Relaxed structures from a DFT study of these cases:
- Ru on Rh's site in RhAl (Pm-3m)
- Ru on Al's site in RhAl (Pm-3m)

They can include metastable forms and reference structures, such as a clean host or a free molecule. Learned potentials proposed many of the starting structures, and made any amorphous part.

A periodic cell (Al108Rh107Ru), relaxed in r2SCAN:
216
Lattice="8.9369 8.9369 8.9369 -8.9369 8.9369 -8.9369 -8.9369 8.9369 8.9369" pbc="T T T"
Al -7.459 7.459 -7.459
Rh -5.961 5.961 -5.961
Rh -5.954 8.937 -5.954
Rh -8.937 8.937 -5.94
Al -4.468 4.468 -4.468
Al -7.448 7.448 -4.469
Al -4.469 7.447 -4.469
Al -10.426 10.426 -4.469
Al -7.448 10.426 -4.469
Al -4.469 10.426 -4.469
Rh -2.976 2.976 -2.976
Rh -5.958 5.958 -2.98
Rh -2.979 5.957 -2.979
Rh -8.937 8.937 -2.975
Rh -5.958 8.937 -2.977
Rh -2.979 8.937 -2.979
Rh -11.916 11.916 -2.98
Rh -8.937 11.916 -2.977
Rh -5.958 11.916 -2.98
Rh -2.979 11.916 -2.979
Al -1.478 1.478 -1.478
Al -4.468 4.468 -1.489
Al -1.489 4.468 -1.489
Al -7.447 7.447 -1.489
Al -4.468 7.447 -1.49
Al -1.49 7.448 -1.49
Al -10.427 10.427 -1.489
Al -7.447 10.427 -1.489
Al -4.468 10.426 -1.49
Al -1.49 10.426 -1.49
Al -13.406 13.406 -1.489
Al -10.426 13.405 -1.49
Al -7.447 13.405 -1.49
Al -4.468 13.406 -1.489
Al -1.489 13.406 -1.489
Ru 0 0 0
Rh -2.982 2.982 0
Rh 0 2.997 0
Rh -5.958 5.958 0
Rh -2.979 5.96 0
Rh 0 5.962 0
Rh -8.937 8.937 0
Rh -5.958 8.937 0
Rh -2.979 8.937 0
Rh 0 8.937 0
Rh -11.916 11.916 0
Rh -8.937 11.916 0
Rh -5.958 11.916 0
Rh -2.979 11.914 0
Rh 0 11.912 0
Rh -14.891 14.891 0
Rh -11.914 14.895 0
Rh -8.937 14.894 0
Rh -5.96 14.895 0
Rh -2.982 14.891 0
Rh 0 14.877 0
Al -1.478 1.478 1.478
Al 1.478 1.478 1.478
Al -4.468 4.468 1.489
Al -1.489 4.468 1.489
Al 1.489 4.468 1.489
Al -7.447 7.447 1.489
Al -4.468 7.447 1.49
Al -1.49 7.448 1.49
Al 1.49 7.448 1.49
Al -10.427 10.427 1.489
Al -7.447 10.427 1.489
Al -4.468 10.426 1.49
Al -1.49 10.426 1.49
Al 1.49 10.426 1.49
Al -13.406 13.406 1.489
Al -10.426 13.405 1.49
Al -7.447 13.405 1.49
Al -4.468 13.406 1.489
Al -1.489 13.406 1.489
Al 1.489 13.406 1.489
Al -13.406 16.385 1.489
Al -10.426 16.384 1.49
Al -7.448 16.384 1.49
Al -4.468 16.385 1.489
Al -1.478 16.396 1.478
Rh -2.976 2.976 2.976
Rh 0 2.982 2.982
Rh 2.976 2.976 2.976
Rh -5.958 5.958 2.98
Rh -2.979 5.957 2.979
Rh 0 5.96 2.979
Rh 2.979 5.957 2.979
Rh -8.937 8.937 2.975
Rh -5.958 8.937 2.977
Rh -2.979 8.937 2.979
Rh 0 8.937 2.979
Rh 2.979 8.937 2.979
Rh -11.916 11.916 2.98
Rh -8.937 11.916 2.977
Rh -5.958 11.916 2.98
Rh -2.979 11.916 2.979
Rh 0 11.914 2.979
Rh 2.979 11.916 2.979
Rh -11.916 14.895 2.979
Rh -8.937 14.894 2.979
Rh -5.957 14.895 2.979
Rh -2.976 14.897 2.976
Rh 0 14.891 2.982
Rh -11.914 17.874 2.979
Rh -8.937 17.874 2.979
Rh -5.96 17.874 2.979
Rh -2.982 17.874 2.982
Al -4.468 4.468 4.468
Al -1.489 4.468 4.468
Al 1.489 4.468 4.468
Al 4.468 4.468 4.468
Al -7.448 7.448 4.469
Al -4.469 7.447 4.469
Al -1.49 7.447 4.468
Al 1.49 7.447 4.468
Al 4.469 7.447 4.469
Al -10.426 10.426 4.469
Al -7.448 10.426 4.469
Al -4.469 10.426 4.469
Al -1.49 10.426 4.468
Al 1.49 10.426 4.468
Al 4.469 10.426 4.469
Al -10.426 13.404 4.469
Al -7.447 13.404 4.469
Al -4.468 13.405 4.468
Al -1.489 13.406 4.468
Al 1.489 13.406 4.468
Al -10.426 16.384 4.468
Al -7.447 16.384 4.468
Al -4.468 16.384 4.468
Al -1.489 16.385 4.468
Al -10.426 19.363 4.468
Al -7.447 19.363 4.468
Al -4.468 19.363 4.468
Rh -8.937 8.937 5.94
Rh -5.961 5.961 5.961
Rh -2.98 5.958 5.958
Rh 0 5.958 5.958
Rh 2.98 5.958 5.958
Rh 5.961 5.961 5.961
Rh -5.954 8.937 5.954
Rh -2.977 8.937 5.958
Rh 0 8.937 5.958
Rh 2.977 8.937 5.958
Rh 5.954 8.937 5.954
Rh -8.937 11.919 5.954
Rh -5.961 11.913 5.961
Rh -2.98 11.916 5.958
Rh 0 11.916 5.958
Rh 2.98 11.916 5.958
Rh -8.937 14.897 5.958
Rh -5.958 14.894 5.958
Rh -2.979 14.895 5.957
Rh 0 14.895 5.96
Rh -8.937 17.874 5.958
Rh -5.958 17.874 5.958
Rh -2.979 17.874 5.96
Rh -8.937 20.851 5.958
Rh -5.958 20.853 5.958
Al -4.469 7.448 7.448
Al -1.489 7.447 7.447
Al 1.489 7.447 7.447
Al 4.469 7.448 7.448
Al -4.469 10.426 7.448
Al -1.489 10.427 7.447
Al 1.489 10.427 7.447
Al 4.469 10.426 7.448
Al -7.448 13.404 7.448
Al -4.469 13.404 7.447
Al -1.49 13.405 7.447
Al 1.49 13.405 7.447
Al -7.447 16.385 7.447
Al -4.468 16.384 7.447
Al -1.49 16.384 7.448
Al -7.447 19.363 7.447
Al -4.468 19.363 7.447
Al -7.448 22.343 7.448
Al -7.459 7.459 7.459
Al 7.459 7.459 7.459
Al -7.459 10.414 7.459
Rh -5.94 8.937 8.937
Rh -2.975 8.937 8.937
Rh 0 8.937 8.937
Rh 2.975 8.937 8.937
Rh 5.94 8.937 8.937
Rh -5.954 11.919 8.937
Rh -2.977 11.916 8.937
Rh 0 11.916 8.937
Rh 2.977 11.916 8.937
Rh -5.958 14.897 8.937
Rh -2.979 14.894 8.937
Rh 0 14.894 8.937
Rh -5.958 17.874 8.937
Rh -2.979 17.874 8.937
Rh -5.958 20.851 8.937
Al -4.469 10.426 10.426
Al -1.489 10.427 10.427
Al 1.489 10.427 10.427
Al 4.469 10.426 10.426
Al -4.469 13.404 10.426
Al -1.49 13.405 10.426
Al 1.49 13.405 10.426
Al -4.468 16.384 10.426
Al -1.49 16.384 10.426
Al -4.468 19.363 10.426
Rh -2.98 11.916 11.916
Rh 0 11.916 11.916
Rh 2.98 11.916 11.916
Rh -2.979 14.895 11.916
Rh 0 14.895 11.914
Rh -2.979 17.874 11.914
Al -1.489 13.406 13.406
Al 1.489 13.406 13.406
Al -1.489 16.385 13.406
Rh 0 14.891 14.891

A periodic cell (Al107Rh108Ru, net moment 3.4 μB), relaxed in r2SCAN:
216
Lattice="8.9369 8.9369 8.9369 -8.9369 8.9369 -8.9369 -8.9369 8.9369 8.9369" pbc="T T T"
Al -7.447 7.459 -7.447
Rh -5.927 8.905 -5.927
Al -4.462 7.441 -4.462
Al -7.447 10.426 -4.48
Al -4.462 10.426 -4.462
Rh -2.979 5.958 -2.979
Rh -5.957 8.936 -2.968
Rh -2.976 8.937 -2.976
Rh -8.938 11.917 -2.968
Rh -5.957 11.917 -2.968
Rh -2.976 11.915 -2.976
Al -1.496 4.475 -1.496
Al -7.447 7.448 -1.487
Al -4.469 7.448 -1.488
Al -1.489 7.449 -1.489
Al -10.426 10.426 -1.487
Al -7.447 10.426 -1.489
Al -4.469 10.426 -1.487
Al -1.488 10.426 -1.488
Al -10.426 13.405 -1.488
Al -7.447 13.405 -1.487
Al -4.469 13.405 -1.488
Al -1.489 13.404 -1.489
Rh -0.031 3.01 -0.031
Rh -5.959 5.958 0.001
Rh -2.982 5.961 0
Rh -0.001 5.969 -0.001
Rh -8.937 8.937 0.003
Rh -5.958 8.937 0.003
Rh -2.979 8.938 0.001
Rh 0 8.94 0
Rh -11.916 11.915 0.001
Rh -8.937 11.916 0.003
Rh -5.958 11.916 0.003
Rh -2.979 11.915 0.001
Rh 0 11.913 0
Rh -11.913 14.892 0
Rh -8.936 14.895 0.001
Rh -5.959 14.895 0.001
Rh -2.982 14.892 0
Rh -0.001 14.884 -0.001
Al -1.478 1.489 1.489
Ru 1.489 1.489 1.489
Al -1.496 4.475 1.489
Al 1.489 4.457 1.489
Al -7.447 7.448 1.489
Al -4.47 7.449 1.489
Al -1.489 7.45 1.489
Al 1.489 7.448 1.489
Al -10.426 10.426 1.489
Al -7.447 10.426 1.489
Al -4.469 10.426 1.489
Al -1.489 10.426 1.489
Al 1.489 10.426 1.489
Al -10.425 13.404 1.489
Al -7.447 13.405 1.489
Al -4.47 13.404 1.489
Al -1.489 13.403 1.489
Al 1.489 13.404 1.489
Al -13.398 16.377 1.489
Al -10.424 16.385 1.489
Al -7.447 16.384 1.489
Al -4.471 16.385 1.489
Al -1.496 16.377 1.489
Rh -0.031 3.01 3.01
Rh 3.01 3.01 3.01
Rh -5.959 5.958 2.978
Rh -2.982 5.961 2.979
Rh -0.001 5.969 2.98
Rh 2.98 5.969 2.98
Rh -8.937 8.937 2.976
Rh -5.958 8.937 2.976
Rh -2.979 8.938 2.978
Rh 0 8.94 2.979
Rh 2.979 8.94 2.979
Rh -11.916 11.915 2.978
Rh -8.937 11.916 2.976
Rh -5.958 11.916 2.976
Rh -2.979 11.915 2.978
Rh 0 11.913 2.979
Rh 2.979 11.913 2.979
Rh -11.913 14.892 2.979
Rh -8.936 14.895 2.978
Rh -5.959 14.895 2.978
Rh -2.982 14.892 2.979
Rh -0.001 14.884 2.98
Rh 2.98 14.884 2.98
Rh -0.031 17.842 3.01
Rh -11.905 17.873 2.98
Rh -8.934 17.874 2.979
Rh -5.961 17.874 2.979
Rh -2.99 17.873 2.98
Al -1.496 4.475 4.475
Al 1.489 4.475 4.475
Al 4.475 4.475 4.475
Al -7.447 7.448 4.466
Al -4.469 7.448 4.467
Al -1.489 7.449 4.468
Al 1.489 7.45 4.468
Al 4.468 7.449 4.468
Al -10.426 10.426 4.466
Al -7.447 10.426 4.467
Al -4.469 10.426 4.466
Al -1.488 10.426 4.467
Al 1.489 10.426 4.468
Al 4.467 10.426 4.467
Al -10.426 13.405 4.467
Al -7.447 13.405 4.466
Al -4.469 13.405 4.467
Al -1.489 13.404 4.468
Al 1.489 13.403 4.468
Al 4.468 13.404 4.468
Al -10.425 16.385 4.468
Al -7.447 16.386 4.467
Al -4.47 16.385 4.468
Al -1.496 16.377 4.475
Al 1.489 16.377 4.475
Al -10.424 19.363 4.468
Al -7.447 19.363 4.468
Al -4.471 19.363 4.468
Al -1.496 19.363 4.475
Rh -5.957 8.936 5.947
Rh -8.938 11.917 5.947
Rh -5.957 11.917 5.947
Rh -2.979 5.958 5.958
Rh 0 5.961 5.961
Rh 2.979 5.961 5.961
Rh 5.958 5.958 5.958
Rh -2.976 8.937 5.955
Rh 0.001 8.938 5.958
Rh 2.978 8.938 5.958
Rh 5.955 8.937 5.955
Rh -2.976 11.915 5.955
Rh 0.001 11.915 5.958
Rh 2.978 11.915 5.958
Rh 5.955 11.915 5.955
Rh -8.936 14.898 5.955
Rh -5.958 14.898 5.955
Rh -2.979 14.895 5.958
Rh 0 14.892 5.961
Rh 2.979 14.892 5.961
Rh -8.936 17.874 5.958
Rh -5.959 17.874 5.958
Rh -2.982 17.874 5.961
Rh -0.001 17.873 5.969
Rh -8.936 20.852 5.958
Rh -5.959 20.852 5.958
Rh -2.982 20.852 5.961
Al -4.462 7.441 7.441
Al -1.488 7.448 7.448
Al 1.489 7.449 7.449
Al 4.467 7.448 7.448
Al 7.441 7.441 7.441
Al -4.462 10.426 7.441
Al -1.487 10.426 7.448
Al 1.489 10.426 7.448
Al 4.466 10.426 7.448
Al 7.441 10.426 7.441
Al -7.447 13.412 7.441
Al -4.462 13.412 7.441
Al -1.488 13.405 7.448
Al 1.489 13.404 7.449
Al 4.467 13.405 7.448
Al -7.447 16.387 7.448
Al -4.469 16.386 7.448
Al -1.489 16.385 7.449
Al -7.447 19.363 7.448
Al -4.47 19.363 7.449
Al -7.447 22.34 7.448
Al -4.469 22.341 7.448
Al -7.447 10.426 7.459
Rh -5.927 8.905 8.905
Rh -2.968 8.936 8.936
Rh 0.003 8.937 8.937
Rh 2.976 8.937 8.937
Rh 5.947 8.936 8.936
Rh 8.905 8.905 8.905
Rh -5.927 11.947 8.905
Rh -2.968 11.917 8.936
Rh 0.003 11.916 8.937
Rh 2.976 11.916 8.937
Rh 5.947 11.917 8.936
Rh -5.957 14.906 8.936
Rh -2.976 14.898 8.937
Rh 0.001 14.895 8.938
Rh -5.958 17.877 8.937
Rh -2.979 17.874 8.938
Rh -5.958 20.85 8.937
Rh -5.957 23.821 8.936
Al -4.48 10.426 10.426
Al -1.489 10.426 10.426
Al 1.489 10.426 10.426
Al 4.467 10.426 10.426
Al -4.462 13.412 10.426
Al -1.487 13.405 10.426
Al 1.489 13.405 10.426
Al 4.466 13.405 10.426
Al -4.469 16.387 10.426
Al -1.488 16.386 10.426
Al -4.469 19.363 10.426
Al -4.469 22.34 10.426
Rh -2.968 11.917 11.917
Rh 0.003 11.916 11.916
Rh 2.976 11.916 11.916
Rh 5.947 11.917 11.917
Rh -2.976 14.898 11.915
Rh 0.001 14.895 11.915
Rh -2.979 17.874 11.915
Al -1.488 13.405 13.405
Al 1.489 13.404 13.404
Al 4.467 13.405 13.405
Al -1.489 16.385 13.404
Rh 0 14.892 14.892
Rh 2.979 14.892 14.892
Rh -0.001 17.873 14.884
Al 1.489 16.377 16.377
